Relaxed structures: F-43m AlAs(110) on P-4m2 AlGaAs2(100) [zincblende (110)]

1 cell of AlAs(110) on 1 of AlGaAs2(100), with [1-10] along [010]; the film is strained by +0.1% and −0.3% in the plane and +0.1% along its normal. The learned potential PET-MAD placed the film on the substrate, for up to three pairs of terminations. DFT then relaxed up to 6 Å on each side of the interface, with the rest of the substrate held and the rest of the film rigid, and the same atoms of each slab alone.

The interface (15 Al, 21 As and 6 Ga atoms), relaxed in r2SCAN+rVV10:
42
Lattice="3.9959 0 0 0 5.6719 0 0 0 53.76" pbc="T T F"
As 1.995 4.082 6.669
Ga 3.993 5.254 7.361
Al 1.998 2.846 8.801
As 3.994 1.431 8.918
As 2.001 4.216 10.873
Ga 0.004 5.653 10.916
As 0 1.421 12.895
Al 1.998 2.836 12.895
Ga 0 0 14.893
As 1.998 4.251 14.893
As 0 1.421 16.891
Al 1.998 2.836 16.891
Ga 0 0 18.889
As 1.998 4.251 18.889
As 0 1.421 20.887
Al 1.998 2.836 20.887
Ga 0 0 22.884
As 1.998 4.251 22.884
As 3.995 1.418 24.881
Al 1.997 2.833 24.881
As 1.997 4.248 26.879
Ga 3.994 5.667 26.874
As 3.994 1.412 28.875
Al 1.996 2.829 28.876
As 1.995 4.243 30.878
Al 3.993 5.662 30.873
As 3.993 1.407 32.876
Al 1.995 2.826 32.878
As 1.994 4.242 34.881
Al 3.992 5.662 34.879
As 3.992 1.406 36.884
Al 1.993 2.827 36.884
As 1.994 4.242 38.89
Al 3.991 5.662 38.89
As 3.992 1.406 40.896
Al 1.993 2.827 40.895
As 1.997 4.212 42.92
Al 3.994 5.644 42.878
As 0.002 1.414 44.88
Al 2.001 2.838 44.998
Al 3.992 5.228 46.43
As 1.996 4.073 47.12

The strained slab of F-43m AlAs(110) alone (9 Al and 9 As atoms), relaxed in r2SCAN+rVV10:
18
Lattice="3.9959 0 0 0 5.6719 0 0 0 30.24" pbc="T T F"
As 1.99 4.062 6.893
Al 3.988 5.225 7.574
Al 1.993 2.834 9.016
As 3.99 1.407 9.128
As 1.993 4.211 11.091
Al 3.992 5.644 11.129
As 3.992 1.402 13.112
Al 1.992 2.823 13.111
As 1.994 4.238 15.117
Al 3.99 5.659 15.117
As 3.992 1.402 17.123
Al 1.992 2.823 17.123
As 1.996 4.208 19.147
Al 3.993 5.641 19.105
As 0.001 1.411 21.107
Al 2 2.835 21.225
Al 3.991 5.225 22.657
As 1.995 4.07 23.347

The interface (15 Al, 21 As and 6 Ga atoms), relaxed in r2SCAN+rVV10:
42
Lattice="3.9959 0 0 0 5.6719 0 0 0 53.76" pbc="T T F"
As 3.987 1.241 6.67
Al 1.989 2.427 7.327
Ga 0 0.022 8.817
As 1.997 4.26 8.909
As 3.993 1.405 10.884
Al 1.996 2.828 10.909
Ga 0 0 12.895
As 1.998 4.251 12.895
As 0 1.421 14.893
Al 1.998 2.836 14.893
Ga 0 0 16.89
As 1.998 4.251 16.89
As 0 1.421 18.889
Al 1.998 2.836 18.889
Ga 0 0 20.886
As 1.998 4.251 20.886
As 0 1.421 22.884
Al 1.998 2.836 22.884
As 2 4.245 24.88
Ga 0.003 5.669 24.882
As 3.994 1.42 26.875
Al 1.997 2.831 26.875
As 2 4.242 28.87
Ga 0.002 5.666 28.871
As 3.994 1.413 30.869
Al 1.997 2.826 30.863
As 1.997 4.239 32.862
Al 3.995 5.656 32.859
As 3.995 1.403 34.854
Al 1.998 2.82 34.861
As 1.997 4.236 36.855
Al 3.994 5.657 36.855
As 3.995 1.4 38.86
Al 1.996 2.821 38.86
As 1.997 4.236 40.866
Al 3.994 5.657 40.866
Al 1.999 2.803 42.848
As 0.002 1.37 42.89
As 2.002 4.244 44.85
Al 0.005 5.669 44.968
Al 1.997 2.387 46.4
As 0 1.232 47.09
